Relaxed structures: Ibam Na3AgO2(011) on I-42d CuInS2(101)

2 cells of Na3AgO2(011) on 2 of CuInS2(101), with [11-1] along [11-1]; the film is strained by +1.8% and +1.1% in the plane and −0.9% along its normal. The learned potential PET-MAD placed the film on the substrate, for up to three pairs of terminations. DFT then relaxed up to 6 Å on each side of the interface, with the rest of the substrate held and the rest of the film rigid, and the same atoms of each slab alone.

The interface (20 Ag, 20 Cu, 20 In, 60 Na, 40 O and 40 S atoms), relaxed in r2SCAN+rVV10:
200
Lattice="-2.7485 6.1944 0 -8.2456 -6.1944 0 0 0 64" pbc="T T F"
S -6.781 -4.136 7.008
S -4.032 2.058 7.008
Cu -8.252 -5.532 7.645
Cu -5.503 0.663 7.645
Cu -7.936 -2.775 8.296
Cu -5.187 3.42 8.296
S -7.004 -0.626 8.475
S -1.507 -0.626 8.475
In -8.35 1.441 9.056
In -2.853 1.441 9.056
S -9.519 -2.957 9.84
S -4.022 -2.957 9.84
In -5.496 -1.04 10.424
In -2.747 5.154 10.424
S -9.6 0.859 11.163
S -4.103 0.859 11.163
Cu -8.233 -3.565 11.646
Cu -5.484 2.629 11.646
S -7.031 -1.709 12.258
S -4.282 4.486 12.258
Cu -8.246 0.145 12.874
Cu -2.748 0.145 12.874
S -6.871 1.927 13.346
S -1.374 1.927 13.346
In -5.497 -2.343 14.105
In -2.748 3.852 14.105
S -9.46 -0.489 14.721
S -3.963 -0.489 14.721
In -8.246 -4.83 15.337
In -5.497 1.364 15.337
S -6.871 -2.906 16.096
S -4.123 3.289 16.096
Cu -8.246 -1.123 16.568
Cu -2.748 -1.123 16.568
S -7.031 0.73 17.184
S -1.534 0.73 17.184
Cu -5.497 -3.61 17.8
Cu -2.748 2.584 17.8
S -9.62 -1.828 18.273
S -4.123 -1.828 18.273
In -8.246 -6.098 19.032
In -5.497 0.097 19.032
S -6.712 -4.244 19.647
S -3.963 1.95 19.647
In -8.246 -2.391 20.263
In -5.497 3.803 20.263
S -6.871 -0.467 21.022
S -1.374 -0.467 21.022
Cu -8.246 1.316 21.495
Cu -2.748 1.316 21.495
S -4.282 -3.025 22.11
S -1.534 3.17 22.11
Cu -5.497 -1.171 22.726
Cu -2.748 5.023 22.726
S -9.62 0.611 23.199
S -4.123 0.611 23.199
In -8.246 -3.659 23.958
In -5.497 2.536 23.958
S -6.712 -1.805 24.573
S -3.963 4.389 24.573
In -8.246 0.048 25.189
In -2.748 0.048 25.189
S -6.869 1.973 25.945
S -1.37 1.962 25.953
Cu -5.505 -2.452 26.429
Cu -2.755 3.728 26.416
S -9.828 -0.574 26.994
S -4.287 -0.588 27.033
Cu -8.323 -4.955 27.716
Cu -5.504 1.268 27.654
S -6.895 -3.174 28.126
S -4.094 3.014 28.149
In -8.254 -1.217 28.773
In -2.647 -1.173 28.792
S -6.823 0.671 29.442
S -1.208 0.641 29.618
In -5.645 -3.744 30.184
In -2.714 2.523 30.166
S -4.003 -1.905 30.719
S -9.592 -1.691 30.75
Na -5.112 0.428 31.498
O -3.636 2.157 32.04
O -6.341 -3.923 32.127
Na -7.708 -2.155 32.669
Na -4.935 4.011 32.703
Ag -2.199 0.781 32.828
Ag -7.696 0.865 32.847
Na -5.036 -2.298 33.114
Na -2.327 3.946 33.083
O -6.236 -0.426 33.558
O -0.883 -0.536 33.715
Na -7.762 -4.806 33.855
Na -4.973 1.529 34.167
O -8.969 -2.699 34.671
O -6.239 3.483 34.745
Na -7.767 -0.804 35.337
Na -2.309 -0.807 35.408
Ag -7.745 2.192 35.429
Ag -2.216 2.201 35.395
Na -10.524 -0.949 35.514
Na -5.009 -0.949 35.508
O -9.246 0.901 36.077
O -3.749 0.94 36.11
Na -7.741 -3.315 36.62
Na -4.977 2.916 36.699
O -6.5 -1.282 37.288
O -3.752 4.913 37.288
Na -7.752 0.612 37.924
Na -2.255 0.612 37.924
Na -7.753 -5.769 38.019
Ag -5.004 -2.578 37.972
Na -5.005 0.426 38.019
Ag -2.255 3.616 37.972
O -9.002 -3.873 38.654
O -6.254 2.321 38.654
Na -7.755 -1.876 39.242
Na -5.007 4.318 39.242
O -9.004 0.123 39.83
O -3.507 0.123 39.83
Ag -5.004 -1.176 40.513
Na -7.752 2.015 40.465
Na -2.255 2.015 40.465
Ag -2.255 5.019 40.513
Na -7.752 -4.365 40.559
Na -5.003 1.829 40.559
O -6.502 -2.474 41.194
O -3.753 3.72 41.194
Na -7.749 -0.473 41.782
Na -2.252 -0.473 41.782
O -6.5 1.525 42.37
O -1.003 1.525 42.37
Na -5.004 -2.776 43.005
Na -2.255 3.419 43.005
Na -7.753 -2.962 43.1
Ag -10.501 0.229 43.053
Ag -5.004 0.229 43.053
Na -5.005 3.232 43.1
O -9.002 -1.066 43.735
O -3.505 -1.066 43.735
Na -7.755 0.931 44.323
Na -2.258 0.931 44.323
O -6.256 -3.265 44.911
O -3.507 2.93 44.911
Na -5.004 -1.372 45.546
Na -2.255 4.822 45.546
Ag -7.752 -4.563 45.593
Na -7.752 -1.558 45.64
Na -2.255 -1.558 45.64
Ag -5.004 1.631 45.593
O -6.502 0.333 46.275
O -1.004 0.333 46.275
Na -7.749 2.334 46.863
Na -2.252 2.334 46.863
O -9.249 -1.862 47.45
O -3.752 -1.862 47.45
Ag -7.752 -3.159 48.133
Na -10.501 0.031 48.086
Na -5.004 0.031 48.086
Ag -5.004 3.036 48.133
Na -7.753 -0.155 48.181
Na -2.256 -0.155 48.181
O -6.254 -4.454 48.816
O -3.505 1.741 48.816
Na -5.007 -2.457 49.404
Na -2.258 3.737 49.404
O -6.256 -0.458 49.992
O -0.759 -0.458 49.992
Na -7.752 -4.76 50.627
Na -5.004 1.435 50.627
Ag -7.752 -1.756 50.674
Na -7.752 1.249 50.721
Na -2.255 1.249 50.721
Ag -5.004 4.438 50.674
O -9.25 -3.054 51.356
O -6.502 3.14 51.356
Na -5.005 -1.076 51.929
Na -10.479 -1.013 51.984
O -9.229 0.943 52.531
O -3.768 0.952 52.496
Na -7.762 -3.368 53.114
Ag -2.246 -0.324 53.19
Na -2.294 2.667 53.192
Na -4.993 2.87 53.185
Na -4.998 -3.586 53.264
Ag -7.752 -0.396 53.262
O -6.209 -1.714 53.93
O -3.514 4.578 53.918
Na -4.993 0.35 54.379
Na -7.714 -5.679 54.611
O -9.084 -3.811 54.947
O -6.124 2.406 55.245
Na -2.061 4.148 55.638
Na -7.696 -2.196 55.708
Ag -2.263 1.114 55.709
Na -4.982 4.363 55.672
Na -4.84 -2.098 55.761
Ag -7.617 1.024 55.757
O -8.96 -0.41 56.034
O -3.724 -0.244 56.221
Na -5.054 1.29 57.029

The strained slab of Ibam Na3AgO2(011) alone (20 Ag, 60 Na and 40 O atoms), relaxed in r2SCAN+rVV10:
120
Lattice="-2.7485 6.1944 0 -8.2456 -6.1944 0 0 0 38.4" pbc="T T F"
Na -5.07 0.617 6.492
O -3.716 2.119 7.319
O -6.28 -3.955 7.367
Na -7.569 -2.241 7.734
Ag -7.655 0.846 7.722
Na -2.285 3.878 7.742
Ag -2.275 0.736 7.775
Na -4.923 -2.336 7.904
Na -4.869 3.912 7.872
O -6.151 -0.477 8.292
O -0.845 -0.567 8.489
Na -7.756 -4.845 8.831
Na -5.006 1.484 9.159
O -9.005 -2.661 9.491
O -6.245 3.513 9.654
Na -7.774 -0.778 10.219
Na -10.522 -0.992 10.345
Na -2.28 -0.767 10.304
Ag -7.775 2.201 10.305
Ag -2.242 2.233 10.26
Na -4.994 -0.985 10.372
O -9.269 0.885 10.965
O -3.743 0.935 11.014
Na -7.763 -3.311 11.495
Na -4.99 2.928 11.598
O -6.505 -1.277 12.156
O -3.757 4.917 12.156
Ag -5.009 -2.574 12.839
Na -7.757 0.616 12.792
Na -2.26 0.616 12.792
Ag -2.26 3.621 12.839
Na -7.758 -5.764 12.887
Na -5.01 0.43 12.887
O -9.008 -3.869 13.522
O -6.259 2.326 13.522
Na -7.761 -1.872 14.11
Na -5.012 4.322 14.11
O -9.009 0.127 14.698
O -3.512 0.127 14.698
Na -7.757 2.02 15.333
Na -2.26 2.02 15.333
Na -7.757 -4.36 15.427
Ag -5.009 -1.171 15.38
Na -5.008 1.834 15.427
Ag -2.26 5.023 15.38
O -6.507 -2.469 16.062
O -3.758 3.725 16.062
Na -7.754 -0.469 16.65
Na -2.257 -0.469 16.65
O -6.505 1.53 17.237
O -1.008 1.53 17.237
Na -5.009 -2.771 17.873
Ag -10.506 0.233 17.92
Ag -5.009 0.233 17.92
Na -2.26 3.423 17.873
Na -7.758 -2.957 17.968
Na -5.01 3.237 17.968
O -9.008 -1.062 18.603
O -3.51 -1.062 18.603
Na -7.761 0.935 19.191
Na -2.263 0.935 19.191
O -6.261 -3.26 19.779
O -3.512 2.934 19.779
Na -5.009 -1.368 20.414
Na -2.26 4.827 20.414
Ag -7.757 -4.559 20.461
Na -7.757 -1.554 20.508
Na -2.26 -1.554 20.508
Ag -5.009 1.636 20.461
O -6.507 0.338 21.143
O -1.01 0.338 21.143
Na -7.754 2.338 21.731
Na -2.257 2.338 21.731
O -9.254 -1.858 22.318
O -3.757 -1.858 22.318
Ag -7.758 -3.154 23.001
Na -7.758 -0.151 23.049
Na -2.261 -0.151 23.049
Na -10.506 0.036 22.954
Na -5.009 0.036 22.954
Ag -5.009 3.04 23.001
O -6.259 -4.449 23.684
O -3.51 1.745 23.684
Na -5.012 -2.452 24.272
Na -2.263 3.742 24.272
O -6.261 -0.453 24.86
O -0.764 -0.453 24.86
Na -7.757 -4.755 25.495
Ag -7.757 -1.752 25.542
Na -5.009 1.439 25.495
Ag -5.009 4.443 25.542
Na -7.757 1.253 25.589
Na -2.26 1.253 25.589
O -9.255 -3.05 26.224
O -6.507 3.144 26.224
Na -5.01 -1.071 26.797
Na -10.484 -1.008 26.852
O -9.234 0.948 27.398
O -3.773 0.956 27.363
Na -7.767 -3.363 27.982
Na -5.003 -3.582 28.131
Ag -7.757 -0.392 28.13
Ag -2.251 -0.319 28.058
Na -2.299 2.672 28.06
Na -4.998 2.875 28.053
O -6.214 -1.709 28.798
O -3.52 4.582 28.786
Na -4.998 0.355 29.247
Na -7.719 -5.674 29.479
O -9.089 -3.806 29.814
O -6.129 2.411 30.113
Na -2.066 4.152 30.505
Na -4.987 4.367 30.54
Na -7.702 -2.191 30.576
Na -4.846 -2.093 30.629
Ag -7.622 1.029 30.625
Ag -2.268 1.118 30.576
O -8.965 -0.406 30.901
O -3.729 -0.24 31.089
Na -5.06 1.295 31.897

The interface (20 Ag, 20 Cu, 20 In, 60 Na, 40 O and 40 S atoms), relaxed in r2SCAN+rVV10:
200
Lattice="-2.7485 6.1944 0 -8.2456 -6.1944 0 0 0 64" pbc="T T F"
S -6.893 -0.528 6.933
S -1.396 -0.528 6.933
S -9.383 -2.906 8.134
S -3.886 -2.906 8.134
In -7.856 1.217 8.217
In -2.358 1.217 8.217
In -5.48 -1.175 8.798
In -2.731 5.019 8.798
S -9.729 0.827 9.715
S -4.232 0.827 9.715
Cu -8.348 -3.522 10.073
Cu -5.6 2.673 10.073
S -7.009 -1.733 10.717
S -4.26 4.461 10.717
Cu -8.227 0.115 11.319
Cu -2.73 0.115 11.319
S -6.885 1.922 11.829
S -1.388 1.922 11.829
In -5.497 -2.343 12.577
In -2.748 3.852 12.577
S -9.46 -0.489 13.193
S -3.963 -0.489 13.193
In -8.246 -4.83 13.809
In -5.497 1.364 13.809
S -6.871 -2.906 14.567
S -4.123 3.289 14.567
Cu -8.246 -1.123 15.04
Cu -2.748 -1.123 15.04
S -7.031 0.73 15.656
S -1.534 0.73 15.656
Cu -5.497 -3.61 16.272
Cu -2.748 2.584 16.272
S -9.62 -1.828 16.744
S -4.123 -1.828 16.744
In -8.246 -6.098 17.503
In -5.497 0.097 17.503
S -6.712 -4.244 18.119
S -3.963 1.95 18.119
In -8.246 -2.391 18.735
In -5.497 3.803 18.735
S -6.871 -0.467 19.494
S -1.374 -0.467 19.494
Cu -8.246 1.316 19.966
Cu -2.748 1.316 19.966
S -4.282 -3.025 20.582
S -1.534 3.17 20.582
Cu -5.497 -1.171 21.198
Cu -2.748 5.023 21.198
S -9.62 0.611 21.671
S -4.123 0.611 21.671
In -8.246 -3.659 22.43
In -5.497 2.536 22.43
S -6.712 -1.805 23.045
S -3.963 4.389 23.045
In -8.246 0.048 23.661
In -2.748 0.048 23.661
S -6.871 1.973 24.42
S -1.374 1.973 24.42
Cu -5.497 -2.439 24.893
Cu -2.748 3.755 24.893
S -9.78 -0.586 25.509
S -4.282 -0.586 25.509
Cu -8.251 -4.927 26.134
Cu -5.503 1.264 26.135
S -6.851 -3.166 26.604
S -4.105 3.031 26.597
In -8.203 -1.224 27.298
In -2.726 -1.242 27.326
S -1.223 0.629 27.981
S -6.733 0.661 27.993
In -2.804 2.455 28.648
In -5.524 -3.67 28.657
S -9.586 -1.801 29.271
S -4.136 -1.706 29.309
Cu -10.665 0.167 29.503
Cu -5.122 0.286 29.494
S -6.796 -4.463 30.617
S -4.168 1.943 30.601
Cu -8.49 -3.083 30.745
Cu -5.728 3.462 30.901
Na -7.981 -0.549 31.626
O -9.158 -2.514 32.461
O -3.784 -2.517 32.593
Na -2.423 1.822 32.835
Ag -5.26 -1.128 32.902
Ag -2.457 5.019 32.906
Na -8.003 2.076 32.996
Na -5.316 1.849 33.122
Na -8.029 -4.348 33.175
O -6.779 0.153 33.516
O -1.071 0.142 33.727
Na -2.352 -1.733 34.139
Na -7.875 -1.835 34.28
O -3.866 2.279 34.774
O -6.624 -3.865 34.854
Na -7.845 -5.827 35.511
Ag -5.107 -2.57 35.503
Na -5.1 0.387 35.477
Na -7.882 0.63 35.547
Ag -2.367 3.582 35.453
Na -2.358 0.632 35.557
O -9.117 -1.309 36.188
O -3.609 -1.276 36.174
Na -5.11 2.923 36.733
Na -7.883 -3.295 36.784
O -6.366 0.897 37.363
O -0.868 0.897 37.363
Na -5.114 -0.996 37.999
Ag -7.862 2.194 38.047
Ag -2.365 2.194 38.047
Na -2.365 5.198 37.999
Na -7.862 -0.81 38.094
Na -2.364 -0.81 38.094
O -6.612 -2.705 38.729
O -3.864 3.489 38.729
Na -7.859 -4.702 39.317
Na -5.111 1.492 39.317
O -9.359 -0.507 39.905
O -3.862 -0.507 39.905
Na -5.114 -2.399 40.54
Na -2.365 3.795 40.54
Na -7.863 -2.214 40.634
Ag -7.862 0.792 40.587
Ag -2.365 0.792 40.587
Na -5.114 3.981 40.634
O -9.113 -4.105 41.269
O -6.364 2.09 41.269
Na -10.614 0.089 41.857
Na -5.117 0.089 41.857
O -6.365 -1.91 42.444
O -3.617 4.285 42.444
Na -5.114 -3.803 43.08
Ag -7.862 -0.613 43.127
Ag -2.365 -0.613 43.127
Na -2.365 2.391 43.08
Na -7.861 -3.617 43.175
Na -5.113 2.578 43.175
O -9.361 0.682 43.81
O -3.864 0.682 43.81
Na -5.111 -1.315 44.398
Na -2.362 4.88 44.398
O -9.359 -3.314 44.986
O -6.61 2.881 44.986
Na -7.862 0.988 45.621
Na -2.365 0.988 45.621
Na -7.863 -5.021 45.715
Ag -7.862 -2.015 45.668
Na -5.114 1.174 45.715
Ag -5.114 4.179 45.668
O -6.364 -0.717 46.35
O -3.616 5.477 46.35
Na -5.117 -2.718 46.938
Na -2.368 3.477 46.938
O -6.365 -4.717 47.525
O -3.617 1.478 47.525
Ag -7.862 -3.42 48.208
Na -7.862 -0.416 48.161
Na -2.365 -0.416 48.161
Ag -5.114 2.774 48.208
Na -10.61 -0.229 48.256
Na -5.113 -0.229 48.256
O -9.361 -2.125 48.891
O -3.864 -2.125 48.891
Na -7.859 2.073 49.479
Na -2.362 2.073 49.479
O -6.61 0.074 50.067
O -1.113 0.074 50.067
Ag -7.862 -4.822 50.749
Na -7.862 -1.819 50.702
Ag -5.114 1.372 50.749
Na -5.114 4.375 50.702
Na -5.114 -1.633 50.796
Na -2.366 4.561 50.796
O -6.364 -3.524 51.431
O -3.616 2.67 51.431
Na -7.861 0.691 52.004
Na -2.387 0.629 52.059
O -9.098 -1.336 52.571
O -3.637 -1.327 52.605
Na -5.104 2.984 53.189
Na -7.873 -3.255 53.26
Na -5.119 -2.992 53.339
Ag -10.62 -0.061 53.265
Ag -5.114 0.012 53.337
Na -2.326 3.143 53.267
O -1.106 1.233 53.993
O -6.657 1.329 54.005
Na -7.873 -0.734 54.454
Na -2.403 -0.9 54.686
O -3.782 3.427 55.022
O -6.742 -2.791 55.32
Na -7.884 -4.747 55.747
Na -2.56 1.663 55.712
Ag -5.249 -1.409 55.832
Na -8.025 1.713 55.836
Na -5.17 1.811 55.783
Ag -2.357 4.696 55.784
O -3.906 0.026 56.109
O -9.142 -0.14 56.296
Na -7.811 -1.674 57.104

The interface (20 Ag, 20 Cu, 20 In, 60 Na, 40 O and 40 S atoms), relaxed in r2SCAN+rVV10:
200
Lattice="-2.7485 6.1944 0 -8.2456 -6.1944 0 0 0 64" pbc="T T F"
S -6.781 -4.136 6.535
S -4.032 2.058 6.535
Cu -8.252 -5.532 7.172
Cu -5.503 0.663 7.172
Cu -7.936 -2.775 7.823
Cu -5.187 3.42 7.823
S -7.004 -0.626 8.002
S -1.507 -0.626 8.002
In -8.35 1.441 8.583
In -2.853 1.441 8.583
S -9.519 -2.957 9.367
S -4.022 -2.957 9.367
In -5.496 -1.04 9.951
In -2.747 5.154 9.951
S -9.6 0.859 10.69
S -4.103 0.859 10.69
Cu -8.233 -3.565 11.173
Cu -5.484 2.629 11.173
S -7.031 -1.709 11.785
S -4.282 4.486 11.785
Cu -8.246 0.145 12.401
Cu -2.748 0.145 12.401
S -6.871 1.927 12.873
S -1.374 1.927 12.873
In -5.497 -2.343 13.632
In -2.748 3.852 13.632
S -9.46 -0.489 14.248
S -3.963 -0.489 14.248
In -8.246 -4.83 14.864
In -5.497 1.364 14.864
S -6.871 -2.906 15.623
S -4.123 3.289 15.623
Cu -8.246 -1.123 16.095
Cu -2.748 -1.123 16.095
S -7.031 0.73 16.711
S -1.534 0.73 16.711
Cu -5.497 -3.61 17.327
Cu -2.748 2.584 17.327
S -9.62 -1.828 17.8
S -4.123 -1.828 17.8
In -8.246 -6.098 18.558
In -5.497 0.097 18.558
S -6.712 -4.244 19.174
S -3.963 1.95 19.174
In -8.246 -2.391 19.79
In -5.497 3.803 19.79
S -6.871 -0.467 20.549
S -1.374 -0.467 20.549
Cu -8.246 1.316 21.022
Cu -2.748 1.316 21.022
S -4.282 -3.025 21.637
S -1.534 3.17 21.637
Cu -5.497 -1.171 22.253
Cu -2.748 5.023 22.253
S -9.62 0.611 22.726
S -4.123 0.611 22.726
In -8.246 -3.659 23.485
In -5.497 2.536 23.485
S -6.712 -1.805 24.101
S -3.963 4.389 24.101
In -8.246 0.048 24.716
In -2.748 0.048 24.716
S -1.419 1.984 25.441
S -6.869 1.981 25.488
Cu -5.498 -2.405 25.983
Cu -2.753 3.786 25.965
S -9.73 -0.6 26.597
S -4.28 -0.546 26.564
Cu -8.363 -5.066 27.114
Cu -5.503 1.316 27.256
S -7.102 -3.166 27.463
S -4.14 3.14 27.674
In -8.231 -1.195 28.536
In -2.724 -1.077 28.462
In -5.088 -3.602 28.702
S -6.608 0.565 29.139
S -1.205 0.725 29.065
In -2.658 2.701 29.624
S -4.287 -1.914 30.183
S -9.488 -1.682 30.541
O -3.39 2.082 31.403
Na -4.848 0.427 31.81
Na -1.703 0.421 31.848
Ag -4.69 3.677 31.901
O -3.19 -1.091 32.751
Na -4.477 -3.141 33.014
Na -1.947 2.921 33.016
O -6.038 1.092 33.754
O -0.627 1.155 33.769
Na -7.192 -0.744 34.243
Ag -7.352 -3.76 34.266
Na -1.789 -0.781 34.442
Na -10.157 -0.503 34.365
Ag -4.535 2.392 34.391
Na -4.502 -0.583 34.463
O -5.836 -2.501 34.922
O -3.007 3.731 35.007
Na -7.325 1.718 35.597
Na -1.855 1.734 35.662
O -8.572 -0.282 36.102
O -3.066 -0.316 36.297
Na -7.33 -2.198 36.794
Ag -7.317 -5.187 36.861
Na -10.048 -1.977 36.92
Na -4.572 -2.018 36.933
Ag -4.575 0.991 36.918
Na -4.564 3.976 36.861
O -8.821 -3.903 37.575
O -6.072 2.291 37.575
Na -7.319 0.295 38.163
Na -1.822 0.295 38.163
O -6.07 -1.704 38.751
O -3.322 4.49 38.751
Na -7.323 -3.597 39.386
Ag -10.071 -0.406 39.434
Ag -4.574 -0.406 39.434
Na -4.574 2.597 39.386
Na -4.575 -3.411 39.48
Na -1.826 2.783 39.48
O -8.573 0.892 40.116
O -3.076 0.892 40.116
Na -7.326 -1.108 40.703
Na -1.829 -1.108 40.703
O -8.574 -3.107 41.291
O -5.826 3.087 41.291
Na -7.323 -5.001 41.926
Na -4.574 1.194 41.926
Ag -10.071 -1.811 41.974
Ag -4.574 -1.811 41.974
Na -7.322 1.38 42.021
Na -1.825 1.38 42.021
O -6.072 -0.515 42.656
O -3.324 5.679 42.656
Na -7.319 -2.512 43.244
Na -4.571 3.682 43.244
O -6.071 -4.511 43.832
O -3.322 1.683 43.832
Ag -4.574 -3.213 44.515
Na -10.071 -0.21 44.468
Na -4.574 -0.21 44.468
Ag -1.825 2.981 44.515
Na -7.323 -0.024 44.561
Na -1.826 -0.024 44.561
O -8.573 -1.915 45.197
O -3.076 -1.915 45.197
Na -7.326 -3.915 45.784
Na -4.577 2.279 45.784
O -5.826 0.28 46.372
O -0.329 0.28 46.372
Na -10.071 -1.613 47.007
Na -4.574 -1.613 47.007
Na -7.322 -1.427 47.102
Ag -7.322 1.577 47.055
Ag -1.825 1.577 47.055
Na -4.573 4.768 47.102
O -6.072 -3.322 47.737
O -3.324 2.872 47.737
Na -7.319 -5.319 48.325
Na -4.571 0.875 48.325
O -8.819 -1.124 48.913
O -3.322 -1.124 48.913
Na -4.574 -3.017 49.548
Na -1.826 3.178 49.548
Na -7.323 -2.831 49.642
Ag -7.322 0.175 49.596
Ag -1.825 0.175 49.596
Na -4.575 3.364 49.642
O -8.573 -4.722 50.278
O -5.825 1.473 50.278
Na -10.074 -0.528 50.865
Na -4.577 -0.528 50.865
O -5.826 -2.527 51.453
O -3.077 3.668 51.453
Ag -7.334 -1.244 52.131
Ag -1.825 -1.226 52.128
Na -7.335 1.77 52.073
Na -1.835 1.773 52.087
Na -7.319 -4.218 52.193
Na -4.582 1.965 52.177
O -3.331 0.078 52.783
O -8.82 0.055 52.862
Na -10.076 -1.963 53.394
Na -4.552 -1.933 53.357
O -6.114 2.227 53.97
O -8.81 -3.917 54.066
Na -7.179 0.271 54.546
Na -1.89 0.37 54.613
Ag -4.604 3.567 54.646
Ag -7.295 -2.654 54.745
Na -10.211 0.498 54.657
Na -4.552 0.565 54.72
O -3.083 4.887 55.245
O -5.781 -1.371 55.281
Na -4.44 -3.159 55.914
Na -1.957 2.924 55.969
O -3.084 0.89 56.479
Na -1.66 -0.843 57.159
Ag -4.502 2.245 57.17
Na -4.529 -0.792 57.301
O -5.85 3.694 57.507

The strained slab of Ibam Na3AgO2(011) alone (20 Ag, 60 Na and 40 O atoms), relaxed in r2SCAN+rVV10:
120
Lattice="-2.7485 6.1944 0 -8.2456 -6.1944 0 0 0 40.32" pbc="T T F"
O -3.292 2.275 7.156
Na -1.889 0.569 7.35
Na -4.735 0.625 7.496
Ag -4.637 3.734 7.483
O -3.319 -1.114 8.175
Na -4.426 -3.14 8.681
Na -1.963 2.946 8.743
O -6.071 1.084 9.41
O -0.621 1.152 9.382
Ag -7.356 -3.761 9.912
Na -1.849 -0.799 9.924
Na -7.193 -0.731 9.991
Na -4.516 -0.589 10.036
Ag -4.543 2.404 10.015
Na -10.216 -0.489 10.126
O -5.843 -2.505 10.586
O -3.027 3.75 10.693
Na -7.325 1.735 11.261
Na -1.859 1.712 11.3
O -8.575 -0.279 11.8
O -3.072 -0.306 11.884
Ag -7.314 -5.176 12.54
Na -7.332 -2.204 12.465
Ag -4.58 0.999 12.537
Na -4.567 3.997 12.478
Na -10.057 -1.991 12.59
Na -4.567 -1.997 12.573
O -8.824 -3.897 13.222
O -6.075 2.297 13.222
Na -7.322 0.301 13.81
Na -1.825 0.301 13.81
O -6.074 -1.698 14.397
O -3.325 4.496 14.397
Na -7.326 -3.591 15.033
Na -4.577 2.603 15.033
Na -4.578 -3.405 15.127
Ag -10.074 -0.4 15.08
Ag -4.577 -0.4 15.08
Na -1.829 2.789 15.127
O -8.576 0.898 15.762
O -3.079 0.898 15.762
Na -7.329 -1.102 16.349
Na -1.832 -1.102 16.349
O -8.578 -3.101 16.937
O -5.829 3.093 16.937
Na -7.326 -4.995 17.573
Ag -10.074 -1.804 17.62
Ag -4.577 -1.804 17.62
Na -4.577 1.2 17.573
Na -7.325 1.386 17.667
Na -1.828 1.386 17.667
O -6.075 -0.509 18.302
O -3.327 5.685 18.302
Na -7.322 -2.506 18.89
Na -4.574 3.688 18.89
O -6.074 -4.505 19.478
O -3.325 1.689 19.478
Na -10.074 -0.203 20.114
Na -4.577 -0.203 20.114
Ag -4.577 -3.207 20.161
Na -7.326 -0.018 20.207
Na -1.829 -0.018 20.207
Ag -1.829 2.988 20.161
O -8.576 -1.909 20.843
O -3.079 -1.909 20.843
Na -7.329 -3.909 21.43
Na -4.58 2.285 21.43
O -5.829 0.286 22.018
O -0.332 0.286 22.018
Na -10.074 -1.607 22.653
Na -4.577 -1.607 22.653
Na -7.325 -1.421 22.748
Ag -7.325 1.583 22.701
Ag -1.828 1.583 22.701
Na -4.576 4.774 22.748
O -6.075 -3.316 23.383
O -3.327 2.878 23.383
Na -7.322 -5.313 23.971
Na -4.574 0.881 23.971
O -8.822 -1.118 24.559
O -3.325 -1.118 24.559
Na -4.577 -3.01 25.194
Ag -7.326 0.181 25.242
Ag -1.829 0.181 25.242
Na -1.829 3.184 25.194
Na -7.326 -2.825 25.288
Na -4.578 3.37 25.288
O -8.576 -4.716 25.924
O -5.828 1.479 25.924
Na -10.078 -0.522 26.511
Na -4.58 -0.522 26.511
O -5.829 -2.521 27.099
O -3.08 3.674 27.099
Na -7.338 1.776 27.719
Na -1.838 1.779 27.733
Na -7.322 -4.212 27.839
Ag -7.338 -1.238 27.777
Ag -1.829 -1.219 27.774
Na -4.586 1.971 27.823
O -3.334 0.084 28.429
O -8.823 0.061 28.508
Na -10.079 -1.957 29.04
Na -4.555 -1.927 29.003
O -6.117 2.233 29.616
O -8.814 -3.91 29.712
Na -7.182 0.277 30.192
Na -1.893 0.376 30.259
Na -10.214 0.504 30.304
Ag -4.607 3.573 30.292
Ag -7.298 -2.648 30.391
Na -4.555 0.571 30.366
O -5.784 -1.365 30.927
O -3.086 4.893 30.892
Na -4.443 -3.153 31.56
Na -1.96 2.931 31.615
O -3.088 0.896 32.125
Na -1.663 -0.837 32.805
Ag -4.505 2.251 32.816
Na -4.532 -0.786 32.947
O -5.853 3.7 33.154
